Relaxed structures from a DFT study of MoO(H2O)(NH) adsorbed on Mo/N-terminated β-Mo2N(001)

They can include metastable forms and reference structures, such as a clean host or a free molecule. Learned potentials proposed many of the starting structures, and made any amorphous part.

A slab (H3Mo73N37O2), relaxed in rev-vdW-DF2 with the first 72 atoms held:
115
Lattice="12.0037 0 0 -3.0009 9.0027 0 0 0 27.5" pbc="T T F"
Mo 1.511 1.5 6
Mo 7.512 1.5 6
Mo -1.49 4.501 6
Mo 4.511 4.501 6
Mo 1.51 7.502 6
Mo 7.512 7.502 6
N 0.01 0 6.094
N 6.012 0 6.094
N 3.011 3.001 6.094
N 9.013 3.001 6.094
N 0.01 6.002 6.094
N 6.012 6.002 6.094
Mo 4.511 1.5 6.189
Mo 10.513 1.5 6.189
Mo 1.511 4.501 6.189
Mo 7.512 4.501 6.189
Mo -1.49 7.502 6.189
Mo 4.511 7.502 6.189
Mo 3.011 0 7.997
Mo 9.013 0 7.997
Mo 0.01 3.001 7.997
Mo 6.012 3.001 7.997
Mo 3.011 6.002 7.997
Mo 9.013 6.002 7.997
N 1.511 1.5 8.091
N 7.512 1.5 8.091
N -1.49 4.501 8.091
N 4.511 4.501 8.091
N 1.51 7.502 8.091
N 7.512 7.502 8.091
Mo 0.01 0 8.185
Mo 6.012 0 8.185
Mo 3.011 3.001 8.185
Mo 9.013 3.001 8.185
Mo 0.01 6.002 8.185
Mo 6.012 6.002 8.185
Mo 4.511 1.5 9.993
Mo 10.513 1.5 9.993
Mo 1.511 4.501 9.993
Mo 7.512 4.501 9.993
Mo -1.49 7.502 9.993
Mo 4.511 7.502 9.993
N 3.011 0 10.088
N 9.013 0 10.088
N 0.01 3.001 10.088
N 6.012 3.001 10.088
N 3.011 6.002 10.088
N 9.013 6.002 10.088
Mo 1.511 1.5 10.182
Mo 7.512 1.5 10.182
Mo -1.49 4.501 10.182
Mo 4.511 4.501 10.182
Mo 1.51 7.502 10.182
Mo 7.512 7.502 10.182
Mo 0.01 0 11.99
Mo 6.012 0 11.99
Mo 3.011 3.001 11.99
Mo 9.013 3.001 11.99
Mo 0.01 6.002 11.99
Mo 6.012 6.002 11.99
N 4.511 1.5 12.084
N 10.513 1.5 12.084
N 1.511 4.501 12.084
N 7.512 4.501 12.084
N -1.49 7.502 12.084
N 4.511 7.502 12.084
Mo 3.011 0 12.178
Mo 9.013 0 12.178
Mo 0.01 3.001 12.178
Mo 6.012 3.001 12.178
Mo 3.011 6.002 12.178
Mo 9.013 6.002 12.178
N 9.015 2.996 14.027
N 6.01 6.004 14.025
N -2.976 8.993 14.046
N 5.999 0.007 14.053
Mo 7.513 1.53 14.148
N 3.009 2.998 14.053
Mo 4.529 4.514 14.126
Mo 10.499 4.49 14.119
N 0.012 6 14.051
Mo 7.504 7.49 14.106
Mo 1.519 1.489 14.163
Mo 4.472 1.465 14.242
Mo -1.438 7.544 14.237
Mo 1.497 7.51 14.165
Mo 10.511 1.492 14.255
Mo 1.512 4.499 14.261
Mo 7.506 4.495 14.267
Mo 4.513 7.511 14.256
Mo 0.018 0.031 16.039
Mo 3.011 -0.001 15.987
Mo 0.028 3.005 15.967
Mo 2.99 2.992 16.048
Mo 0.044 6.01 16.048
Mo 2.991 6 15.97
Mo 3.024 8.97 16.042
Mo 6.012 8.995 15.963
Mo 6.092 3.09 16.079
Mo 8.926 5.91 16.09
Mo 9.001 2.987 16.169
N -1.433 4.497 16.23
N 4.453 4.501 16.241
Mo 6.031 5.969 16.179
N 7.527 7.552 16.222
N 1.523 1.49 16.35
N 7.495 1.451 16.274
N 1.506 7.518 16.352
Mo 7.576 4.546 17.901
O 8.867 3.164 18.16
N 6.205 5.833 18.228
H 5.634 6.262 18.96
H 8.682 3.819 20.04
O 7.945 4.462 20.164
H 8.339 5.289 20.494

A slab (H3Mo73N37O2), relaxed in rev-vdW-DF2 with the first 72 atoms held:
115
Lattice="12.0037 0 0 -3.0009 9.0027 0 0 0 27.5" pbc="T T F"
Mo 1.511 1.5 6
Mo 7.512 1.5 6
Mo -1.49 4.501 6
Mo 4.511 4.501 6
Mo 1.51 7.502 6
Mo 7.512 7.502 6
N 0.01 0 6.094
N 6.012 0 6.094
N 3.011 3.001 6.094
N 9.013 3.001 6.094
N 0.01 6.002 6.094
N 6.012 6.002 6.094
Mo 4.511 1.5 6.189
Mo 10.513 1.5 6.189
Mo 1.511 4.501 6.189
Mo 7.512 4.501 6.189
Mo -1.49 7.502 6.189
Mo 4.511 7.502 6.189
Mo 3.011 0 7.997
Mo 9.013 0 7.997
Mo 0.01 3.001 7.997
Mo 6.012 3.001 7.997
Mo 3.011 6.002 7.997
Mo 9.013 6.002 7.997
N 1.511 1.5 8.091
N 7.512 1.5 8.091
N -1.49 4.501 8.091
N 4.511 4.501 8.091
N 1.51 7.502 8.091
N 7.512 7.502 8.091
Mo 0.01 0 8.185
Mo 6.012 0 8.185
Mo 3.011 3.001 8.185
Mo 9.013 3.001 8.185
Mo 0.01 6.002 8.185
Mo 6.012 6.002 8.185
Mo 4.511 1.5 9.993
Mo 10.513 1.5 9.993
Mo 1.511 4.501 9.993
Mo 7.512 4.501 9.993
Mo -1.49 7.502 9.993
Mo 4.511 7.502 9.993
N 3.011 0 10.088
N 9.013 0 10.088
N 0.01 3.001 10.088
N 6.012 3.001 10.088
N 3.011 6.002 10.088
N 9.013 6.002 10.088
Mo 1.511 1.5 10.182
Mo 7.512 1.5 10.182
Mo -1.49 4.501 10.182
Mo 4.511 4.501 10.182
Mo 1.51 7.502 10.182
Mo 7.512 7.502 10.182
Mo 0.01 0 11.99
Mo 6.012 0 11.99
Mo 3.011 3.001 11.99
Mo 9.013 3.001 11.99
Mo 0.01 6.002 11.99
Mo 6.012 6.002 11.99
N 4.511 1.5 12.084
N 10.513 1.5 12.084
N 1.511 4.501 12.084
N 7.512 4.501 12.084
N -1.49 7.502 12.084
N 4.511 7.502 12.084
Mo 3.011 0 12.178
Mo 9.013 0 12.178
Mo 0.01 3.001 12.178
Mo 6.012 3.001 12.178
Mo 3.011 6.002 12.178
Mo 9.013 6.002 12.178
N 5.999 0.009 14.045
N 6.023 5.993 14.042
Mo 7.487 1.497 14.129
N 2.996 3.021 14.05
N 9.026 2.979 14.05
Mo 4.532 4.512 14.135
N 0.009 6.004 14.054
Mo 1.511 7.529 14.137
Mo 7.517 7.471 14.128
N -2.99 8.998 14.054
Mo 1.495 1.511 14.156
Mo -1.477 4.489 14.155
Mo 7.513 4.479 14.248
Mo 4.51 1.524 14.25
Mo 10.555 1.53 14.259
Mo 1.469 4.472 14.258
Mo -1.491 7.5 14.258
Mo 4.51 7.5 14.258
Mo 0.052 0.007 16.047
Mo 3.005 0 15.976
Mo 0.007 2.997 15.983
Mo 3.018 2.954 16.039
Mo 6.012 3.004 15.978
Mo 9.01 3.046 16.039
Mo -0.033 6.001 16.046
Mo 9.016 5.997 15.977
Mo 9.02 0.001 16.105
Mo 2.997 5.999 16.088
Mo 5.935 6.074 16.104
Mo 3.09 8.939 16.098
N 7.583 7.47 16.25
N 7.501 1.56 16.256
N 4.518 4.448 16.263
N 1.444 7.533 16.262
N 1.504 1.514 16.352
N -1.479 4.489 16.352
Mo 4.508 7.481 17.832
O 3.161 6.155 18.079
N 5.833 8.818 18.152
H 9.331 0.37 18.853
H 3.719 6.434 19.985
O 4.344 7.189 20.1
H 5.165 6.823 20.472

A slab (H3Mo73N37O2), relaxed in rev-vdW-DF2 with the first 72 atoms held:
115
Lattice="12.0037 0 0 -3.0009 9.0027 0 0 0 27.5" pbc="T T F"
Mo 1.511 1.5 6
Mo 7.512 1.5 6
Mo -1.49 4.501 6
Mo 4.511 4.501 6
Mo 1.51 7.502 6
Mo 7.512 7.502 6
N 0.01 0 6.094
N 6.012 0 6.094
N 3.011 3.001 6.094
N 9.013 3.001 6.094
N 0.01 6.002 6.094
N 6.012 6.002 6.094
Mo 4.511 1.5 6.189
Mo 10.513 1.5 6.189
Mo 1.511 4.501 6.189
Mo 7.512 4.501 6.189
Mo -1.49 7.502 6.189
Mo 4.511 7.502 6.189
Mo 3.011 0 7.997
Mo 9.013 0 7.997
Mo 0.01 3.001 7.997
Mo 6.012 3.001 7.997
Mo 3.011 6.002 7.997
Mo 9.013 6.002 7.997
N 1.511 1.5 8.091
N 7.512 1.5 8.091
N -1.49 4.501 8.091
N 4.511 4.501 8.091
N 1.51 7.502 8.091
N 7.512 7.502 8.091
Mo 0.01 0 8.185
Mo 6.012 0 8.185
Mo 3.011 3.001 8.185
Mo 9.013 3.001 8.185
Mo 0.01 6.002 8.185
Mo 6.012 6.002 8.185
Mo 4.511 1.5 9.993
Mo 10.513 1.5 9.993
Mo 1.511 4.501 9.993
Mo 7.512 4.501 9.993
Mo -1.49 7.502 9.993
Mo 4.511 7.502 9.993
N 3.011 0 10.088
N 9.013 0 10.088
N 0.01 3.001 10.088
N 6.012 3.001 10.088
N 3.011 6.002 10.088
N 9.013 6.002 10.088
Mo 1.511 1.5 10.182
Mo 7.512 1.5 10.182
Mo -1.49 4.501 10.182
Mo 4.511 4.501 10.182
Mo 1.51 7.502 10.182
Mo 7.512 7.502 10.182
Mo 0.01 0 11.99
Mo 6.012 0 11.99
Mo 3.011 3.001 11.99
Mo 9.013 3.001 11.99
Mo 0.01 6.002 11.99
Mo 6.012 6.002 11.99
N 4.511 1.5 12.084
N 10.513 1.5 12.084
N 1.511 4.501 12.084
N 7.512 4.501 12.084
N -1.49 7.502 12.084
N 4.511 7.502 12.084
Mo 3.011 0 12.178
Mo 9.013 0 12.178
Mo 0.01 3.001 12.178
Mo 6.012 3.001 12.178
Mo 3.011 6.002 12.178
Mo 9.013 6.002 12.178
N 9.011 3.003 14.026
N 0.025 5.992 14.047
N -2.989 8.998 14.027
Mo 1.496 1.489 14.119
Mo 7.529 1.513 14.125
N 3.013 2.999 14.051
Mo 10.505 4.488 14.107
N 5.999 6.009 14.053
Mo 7.513 7.532 14.148
N 3.009 9 14.053
Mo 1.563 4.543 14.238
Mo 4.498 4.509 14.165
Mo 1.52 7.491 14.163
Mo 4.471 7.466 14.242
Mo 4.512 1.498 14.261
Mo 10.507 1.495 14.267
Mo 7.515 4.51 14.256
Mo -1.493 7.494 14.255
Mo 3.028 0.004 15.967
Mo 3.044 3.008 16.048
Mo 5.992 2.999 15.97
Mo 0.018 6.033 16.039
Mo 3.011 6.001 15.987
Mo 6.025 5.968 16.043
Mo 9.013 5.994 15.964
Mo 2.989 8.994 16.048
Mo 9.093 0.089 16.079
Mo -0.076 2.909 16.089
N 1.568 1.496 16.23
N 7.455 1.5 16.24
Mo 9.033 2.969 16.179
N -1.476 4.552 16.224
Mo 9.001 8.989 16.169
N 1.523 7.492 16.35
N 7.495 7.453 16.274
N 4.507 4.516 16.352
Mo 10.575 1.542 17.9
O 11.87 0.163 18.159
N 9.206 2.832 18.229
H 8.64 3.263 18.963
H 11.69 0.812 20.023
O 10.954 1.455 20.16
H -0.654 2.279 20.494

A slab (H3Mo73N37O2), relaxed in rev-vdW-DF2 with the first 72 atoms held:
115
Lattice="12.0037 0 0 -3.0009 9.0027 0 0 0 27.5" pbc="T T F"
Mo 1.511 1.5 6
Mo 7.512 1.5 6
Mo -1.49 4.501 6
Mo 4.511 4.501 6
Mo 1.51 7.502 6
Mo 7.512 7.502 6
N 0.01 0 6.094
N 6.012 0 6.094
N 3.011 3.001 6.094
N 9.013 3.001 6.094
N 0.01 6.002 6.094
N 6.012 6.002 6.094
Mo 4.511 1.5 6.189
Mo 10.513 1.5 6.189
Mo 1.511 4.501 6.189
Mo 7.512 4.501 6.189
Mo -1.49 7.502 6.189
Mo 4.511 7.502 6.189
Mo 3.011 0 7.997
Mo 9.013 0 7.997
Mo 0.01 3.001 7.997
Mo 6.012 3.001 7.997
Mo 3.011 6.002 7.997
Mo 9.013 6.002 7.997
N 1.511 1.5 8.091
N 7.512 1.5 8.091
N -1.49 4.501 8.091
N 4.511 4.501 8.091
N 1.51 7.502 8.091
N 7.512 7.502 8.091
Mo 0.01 0 8.185
Mo 6.012 0 8.185
Mo 3.011 3.001 8.185
Mo 9.013 3.001 8.185
Mo 0.01 6.002 8.185
Mo 6.012 6.002 8.185
Mo 4.511 1.5 9.993
Mo 10.513 1.5 9.993
Mo 1.511 4.501 9.993
Mo 7.512 4.501 9.993
Mo -1.49 7.502 9.993
Mo 4.511 7.502 9.993
N 3.011 0 10.088
N 9.013 0 10.088
N 0.01 3.001 10.088
N 6.012 3.001 10.088
N 3.011 6.002 10.088
N 9.013 6.002 10.088
Mo 1.511 1.5 10.182
Mo 7.512 1.5 10.182
Mo -1.49 4.501 10.182
Mo 4.511 4.501 10.182
Mo 1.51 7.502 10.182
Mo 7.512 7.502 10.182
Mo 0.01 0 11.99
Mo 6.012 0 11.99
Mo 3.011 3.001 11.99
Mo 9.013 3.001 11.99
Mo 0.01 6.002 11.99
Mo 6.012 6.002 11.99
N 4.511 1.5 12.084
N 10.513 1.5 12.084
N 1.511 4.501 12.084
N 7.512 4.501 12.084
N -1.49 7.502 12.084
N 4.511 7.502 12.084
Mo 3.011 0 12.178
Mo 9.013 0 12.178
Mo 0.01 3.001 12.178
Mo 6.012 3.001 12.178
Mo 3.011 6.002 12.178
Mo 9.013 6.002 12.178
N 3.009 3.003 14.025
N 6.026 5.992 14.046
N 3.013 8.997 14.027
Mo 1.528 1.512 14.126
Mo 7.499 1.489 14.117
N 9.014 2.999 14.051
Mo 4.503 4.489 14.105
N -0.003 6.009 14.053
N -2.993 9 14.053
Mo -1.504 4.509 14.165
Mo 7.565 4.544 14.237
Mo -1.53 7.467 14.243
Mo 1.511 7.533 14.15
Mo 7.521 7.491 14.163
Mo 4.505 1.494 14.267
Mo 10.514 1.498 14.261
Mo 1.513 4.51 14.256
Mo 4.509 7.494 14.256
Mo 9.03 0.005 15.967
Mo -0.01 2.999 15.97
Mo 9.047 3.009 16.048
Mo 0.024 5.969 16.043
Mo 3.012 5.994 15.964
Mo 6.021 6.034 16.039
Mo 9.014 6.002 15.987
Mo 8.991 8.995 16.048
Mo 3.09 0.089 16.079
Mo 5.926 2.91 16.089
N 1.453 1.5 16.242
N 7.569 1.496 16.227
Mo 3.031 2.968 16.178
N 4.526 4.552 16.221
Mo 2.997 8.988 16.169
N 1.493 7.453 16.277
N 7.525 7.493 16.35
N -1.494 4.517 16.352
Mo 4.579 1.55 17.901
O 5.869 0.166 18.159
N 3.205 2.835 18.228
H 2.635 3.261 18.962
H 5.702 0.824 20.018
O 4.968 1.471 20.159
H 5.373 2.297 20.476

A slab (H3Mo73N37O2), relaxed in rev-vdW-DF2 with the first 72 atoms held:
115
Lattice="12.0037 0 0 -3.0009 9.0027 0 0 0 27.5" pbc="T T F"
Mo 1.511 1.5 6
Mo 7.512 1.5 6
Mo -1.49 4.501 6
Mo 4.511 4.501 6
Mo 1.51 7.502 6
Mo 7.512 7.502 6
N 0.01 0 6.094
N 6.012 0 6.094
N 3.011 3.001 6.094
N 9.013 3.001 6.094
N 0.01 6.002 6.094
N 6.012 6.002 6.094
Mo 4.511 1.5 6.189
Mo 10.513 1.5 6.189
Mo 1.511 4.501 6.189
Mo 7.512 4.501 6.189
Mo -1.49 7.502 6.189
Mo 4.511 7.502 6.189
Mo 3.011 0 7.997
Mo 9.013 0 7.997
Mo 0.01 3.001 7.997
Mo 6.012 3.001 7.997
Mo 3.011 6.002 7.997
Mo 9.013 6.002 7.997
N 1.511 1.5 8.091
N 7.512 1.5 8.091
N -1.49 4.501 8.091
N 4.511 4.501 8.091
N 1.51 7.502 8.091
N 7.512 7.502 8.091
Mo 0.01 0 8.185
Mo 6.012 0 8.185
Mo 3.011 3.001 8.185
Mo 9.013 3.001 8.185
Mo 0.01 6.002 8.185
Mo 6.012 6.002 8.185
Mo 4.511 1.5 9.993
Mo 10.513 1.5 9.993
Mo 1.511 4.501 9.993
Mo 7.512 4.501 9.993
Mo -1.49 7.502 9.993
Mo 4.511 7.502 9.993
N 3.011 0 10.088
N 9.013 0 10.088
N 0.01 3.001 10.088
N 6.012 3.001 10.088
N 3.011 6.002 10.088
N 9.013 6.002 10.088
Mo 1.511 1.5 10.182
Mo 7.512 1.5 10.182
Mo -1.49 4.501 10.182
Mo 4.511 4.501 10.182
Mo 1.51 7.502 10.182
Mo 7.512 7.502 10.182
Mo 0.01 0 11.99
Mo 6.012 0 11.99
Mo 3.011 3.001 11.99
Mo 9.013 3.001 11.99
Mo 0.01 6.002 11.99
Mo 6.012 6.002 11.99
N 4.511 1.5 12.084
N 10.513 1.5 12.084
N 1.511 4.501 12.084
N 7.512 4.501 12.084
N -1.49 7.502 12.084
N 4.511 7.502 12.084
Mo 3.011 0 12.178
Mo 9.013 0 12.178
Mo 0.01 3.001 12.178
Mo 6.012 3.001 12.178
Mo 3.011 6.002 12.178
Mo 9.013 6.002 12.178
Mo 7.521 1.523 13.875
N 6.014 0.006 14.085
N 3.004 3.004 14.056
N 9.016 2.987 14.07
Mo -1.483 4.518 14.061
Mo 4.463 4.545 14.12
N 0.025 6.017 14.055
N 6.012 5.995 14.051
N -2.994 8.994 14.069
Mo 1.5 1.503 14.169
Mo 1.522 7.519 14.192
Mo 7.521 7.483 14.171
Mo 4.494 1.452 14.256
Mo 10.528 1.552 14.267
Mo 1.515 4.497 14.262
Mo 7.556 4.497 14.274
Mo -1.507 7.497 14.277
Mo 4.489 7.465 14.254
N 7.428 1.444 15.882
Mo 2.995 0.008 15.991
Mo 0.015 3.004 15.965
Mo 3.05 2.953 16.046
Mo 5.983 2.973 15.993
Mo 3.006 5.958 15.995
Mo 6.038 5.958 16.037
Mo 9.018 6.01 15.974
Mo 5.887 8.936 16.035
Mo 11.959 0.015 16.058
Mo 0.03 6.016 16.05
Mo 2.981 8.856 16.133
Mo 9.069 3.056 16.236
N -1.445 4.532 16.214
N 1.496 1.496 16.338
N 4.486 4.508 16.312
N 7.518 7.468 16.348
N 1.453 7.46 16.396
N 4.492 8.84 17.706
Mo 7.62 1.876 17.849
O 8.897 3.246 18.227
H 4.584 8.133 18.444
O 7.322 2.355 20.038
H 7.949 3.117 19.997
H 6.436 2.718 20.219
